Relaxed point defects in Cu2HgGeS4 (I-42m)

Each is one defect in a periodic cell, named by the atoms that it adds and removes. Nearby atoms may have rearranged, and its site needn't be the most stable one. Unless it was free, the lattice is the bulk crystal's, which may come from another functional.

One interstitial H atom (Cu12Ge6HHg6S24, charge +1), loosely relaxed in r2SCAN:
49
Lattice="2.754 -8.2621 -5.2448 2.754 8.2621 -5.2448 8.2621 -2.754 5.2448" pbc="T T T"
Cu 5.508 -2.714 -7.859
H 7.357 0.543 -7.111
S 6.731 -4.247 -6.678
S 4.262 -1.209 -6.671
S 4.25 4.286 -6.682
S 9.786 -1.279 -6.632
S 6.587 1.491 -6.462
Ge 5.476 -5.481 -5.267
Hg 8.197 -2.768 -5.232
Ge 5.402 -0.018 -5.153
S 4.274 -4.205 -3.856
S 4.27 6.762 -3.864
S 6.785 -6.647 -3.831
S 9.792 -4.202 -3.829
S 6.751 -1.192 -3.807
S 12.253 -1.211 -3.838
S 9.781 1.23 -3.812
S 4.227 1.292 -3.794
S 6.728 4.276 -3.83
Cu 5.97 -8.547 -3.066
Cu 2.729 -5.412 -2.72
Cu 8.307 -5.438 -2.618
Cu 5.508 -2.721 -2.623
Cu 11.02 -2.709 -2.603
Cu 2.746 0.008 -2.618
Cu 8.256 0.031 -2.589
Cu 5.504 2.781 -2.597
S 7.054 -3.924 -1.453
S 9.496 -7.005 -1.447
S 3.996 -1.494 -1.424
S 9.516 -1.469 -1.411
S 1.499 1.521 -1.428
S 7.012 1.543 -1.412
S 9.503 3.996 -1.427
Ge 8.271 -8.236 -0.021
Hg 10.971 -5.48 -0.025
Ge 2.755 -2.755 -0.036
Ge 8.278 -2.696 0.006
Hg 5.514 0.019 -0.017
Hg 10.977 0.073 0.003
Ge 8.249 2.789 0.008
Hg 5.738 -5.309 0.161
S 9.495 -3.966 1.416
S 7.015 -1.491 1.424
S 9.489 1.565 1.441
Cu 8.258 -5.487 2.606
Cu 5.505 -2.762 2.601
Cu 8.267 0.013 2.616
Hg 8.223 -2.727 5.204

One interstitial H atom (Cu12Ge6HHg6S24, charge -1), loosely relaxed in r2SCAN:
49
Lattice="2.754 -8.2621 -5.2448 2.754 8.2621 -5.2448 8.2621 -2.754 5.2448" pbc="T T T"
Cu 5.592 -2.79 -7.845
Cu 8.27 0.027 -7.825
S 6.748 1.283 -6.65
S 4.289 4.327 -6.664
S 6.826 -4.293 -6.63
S 4.347 -1.297 -6.629
S 9.76 -1.215 -6.601
Hg 2.796 2.761 -5.268
Ge 5.504 -5.455 -5.215
Hg 8.276 -2.762 -5.173
Ge 5.537 0.011 -5.238
S 4.237 -4.177 -3.877
S 6.724 -6.685 -3.769
S 9.835 -4.288 -3.803
S 6.798 -1.195 -3.807
S 12.317 -1.221 -3.837
S 4.302 1.238 -3.81
S 9.845 1.312 -3.826
S 6.759 4.278 -3.804
S 4.304 6.763 -3.805
Cu 2.75 -0.021 -2.653
Cu 8.341 -5.549 -2.602
Cu 2.78 -5.442 -2.638
Cu 5.532 -2.754 -2.619
Cu 11.168 -2.82 -2.639
Cu 8.398 0.017 -2.633
Cu 5.58 2.707 -2.598
Cu 8.224 5.489 -2.528
S 7.028 -4.08 -1.477
S 9.704 -1.515 -1.497
S 9.577 -6.997 -1.351
S 4.039 -1.468 -1.385
S 1.579 1.523 -1.393
S 7.065 1.465 -1.377
S 9.525 3.979 -1.393
H 7.01 -1.379 -1.087
Ge 7.942 -2.361 -0.264
Ge 8.297 -8.23 0.02
Hg 5.537 -5.47 -0.003
Ge 2.795 -2.719 0.002
Hg 0.04 -0.001 -0.029
Ge 8.3 2.723 0.017
Hg 10.858 -5.274 0.137
Hg 5.516 0.013 0.22
S 9.377 -3.762 1.358
S 9.562 1.508 1.446
S 6.998 -1.474 1.663
Cu 8.356 -5.393 2.565
Cu 8.331 0.038 2.702
